Relaxed structures: YV4Cu3O12

One point defect at a time was put into YV4Cu3O12: O vacancy; Cu vacancy. The perfect cell has 40 atoms. Its lattice was held, and the atoms relaxed.

A neutral O vacancy in YV4Cu3O12 (Im-3), 40-atom cell, spin-polarized, relaxed in r2SCAN:
39
Lattice="-7.2894 0 0 0 0 -7.2894 0 -7.2894 0" pbc="T T T"
O -0.07 -5.185 -6.026
O -0.025 -2.176 -5.978
O -4.979 -3.681 -5.809
O -2.348 -3.665 -5.825
V -5.472 -5.484 -5.464
V -5.457 -1.83 -5.491
V -1.819 -1.812 -5.463
V -1.817 -5.449 -5.349
O -5.979 -7.284 -5.136
O -1.318 -7.27 -5.123
O -3.619 -5.815 -4.958
O -3.651 -1.499 -4.962
O -5.824 -4.939 -3.645
O -1.42 -4.905 -3.645
Cu -7.264 -3.601 -3.645
Y -3.72 -3.589 -3.645
O -5.785 -2.325 -3.645
O -1.483 -2.321 -3.645
Cu -7.285 -0.026 -3.645
Cu -3.655 -0.016 -3.645
O -3.619 -5.815 -2.331
O -3.651 -1.499 -2.327
O -5.979 -7.284 -2.153
O -1.318 -7.27 -2.166
V -1.817 -5.449 -1.94
V -5.472 -5.484 -1.825
V -5.457 -1.83 -1.799
V -1.819 -1.812 -1.826
O -4.979 -3.681 -1.481
O -2.348 -3.665 -1.464
O -0.07 -5.185 -1.264
O -0.025 -2.176 -1.311
Cu -3.54 -7.17 0
O -5.051 -6 0
Cu -3.651 -3.708 0
Cu -0.047 -3.667 0
O -5.17 -1.37 0
O -2.13 -1.114 0
Y -7.216 -0.062 0

A neutral O vacancy in YV4Cu3O12 (Im-3), 40-atom cell, spin-polarized, relaxed in PBEsol:
39
Lattice="-7.2416 0 0 0 0 -7.2416 0 -7.2416 0" pbc="T T T"
O -0.043 -5.149 -5.976
O -0.018 -2.153 -5.931
O -4.951 -3.635 -5.759
O -2.314 -3.634 -5.773
V -5.447 -5.447 -5.425
V -5.42 -1.818 -5.45
V -1.808 -1.808 -5.431
V -1.808 -5.41 -5.328
O -1.324 -7.221 -5.115
O -5.937 -0.016 -5.107
O -3.615 -5.765 -4.936
O -3.632 -1.491 -4.941
O -5.774 -4.939 -3.621
O -1.433 -4.889 -3.621
Cu -7.218 -3.582 -3.621
Y -3.692 -3.573 -3.621
O -5.744 -2.309 -3.621
O -1.491 -2.29 -3.621
Cu -3.633 -0.01 -3.621
Cu -0.003 -0.039 -3.621
O -3.615 -5.765 -2.305
O -3.632 -1.491 -2.301
O -1.324 -7.221 -2.127
O -5.937 -0.016 -2.135
V -1.808 -5.41 -1.913
V -5.447 -5.447 -1.816
V -5.42 -1.818 -1.792
V -1.808 -1.808 -1.81
O -4.951 -3.635 -1.482
O -2.314 -3.634 -1.468
O -0.043 -5.149 -1.265
O -0.018 -2.153 -1.311
Cu -3.494 -7.099 0
O -5.026 -5.947 0
Cu -3.616 -3.709 0
Cu -0.03 -3.639 0
O -5.128 -1.347 0
O -2.119 -1.134 0
Y -7.173 -0.063 0

A neutral Cu vacancy in YV4Cu3O12 (Im-3), 40-atom cell, spin-polarized, relaxed in r2SCAN (doubtful):
{"group": "Pmmm", "cell": {"a": 7.289, "b": 7.289, "c": 7.289}, "sites": [["Cu", "1b", 0.5, 0, 0], ["Cu", "1c", 0, 0, 0.5], ["Cu", "1d", 0.5, 0, 0.5], ["Cu", "1f", 0.5, 0.5, 0], ["Cu", "1g", 0, 0.5, 0.5], ["O", "4u", 0, 0.1799, 0.2955], ["O", "4v", 0.5, 0.3217, 0.2033], ["O", "4w", 0.2996, 0, 0.1844], ["O", "4x", 0.2019, 0.5, 0.3188], ["O", "4y", 0.1922, 0.2826, 0], ["O", "4z", 0.3201, 0.2047, 0.5], ["V", "8A", 0.2478, 0.2526, 0.2443], ["Y", "1a", 0, 0, 0], ["Y", "1h", 0.5, 0.5, 0.5]]}

A neutral Cu vacancy in YV4Cu3O12 (Im-3), 40-atom cell, spin-polarized, relaxed in PBEsol (doubtful):
{"group": "Pmmm", "cell": {"a": 7.242, "b": 7.242, "c": 7.242}, "sites": [["Cu", "1b", 0.5, 0, 0], ["Cu", "1c", 0, 0, 0.5], ["Cu", "1d", 0.5, 0, 0.5], ["Cu", "1f", 0.5, 0.5, 0], ["Cu", "1g", 0, 0.5, 0.5], ["O", "4u", 0, 0.1808, 0.2943], ["O", "4v", 0.5, 0.3206, 0.2045], ["O", "4w", 0.2991, 0, 0.1857], ["O", "4x", 0.2023, 0.5, 0.3167], ["O", "4y", 0.1916, 0.2827, 0], ["O", "4z", 0.3184, 0.2062, 0.5], ["V", "8A", 0.2484, 0.2519, 0.2455], ["Y", "1a", 0, 0, 0], ["Y", "1h", 0.5, 0.5, 0.5]]}
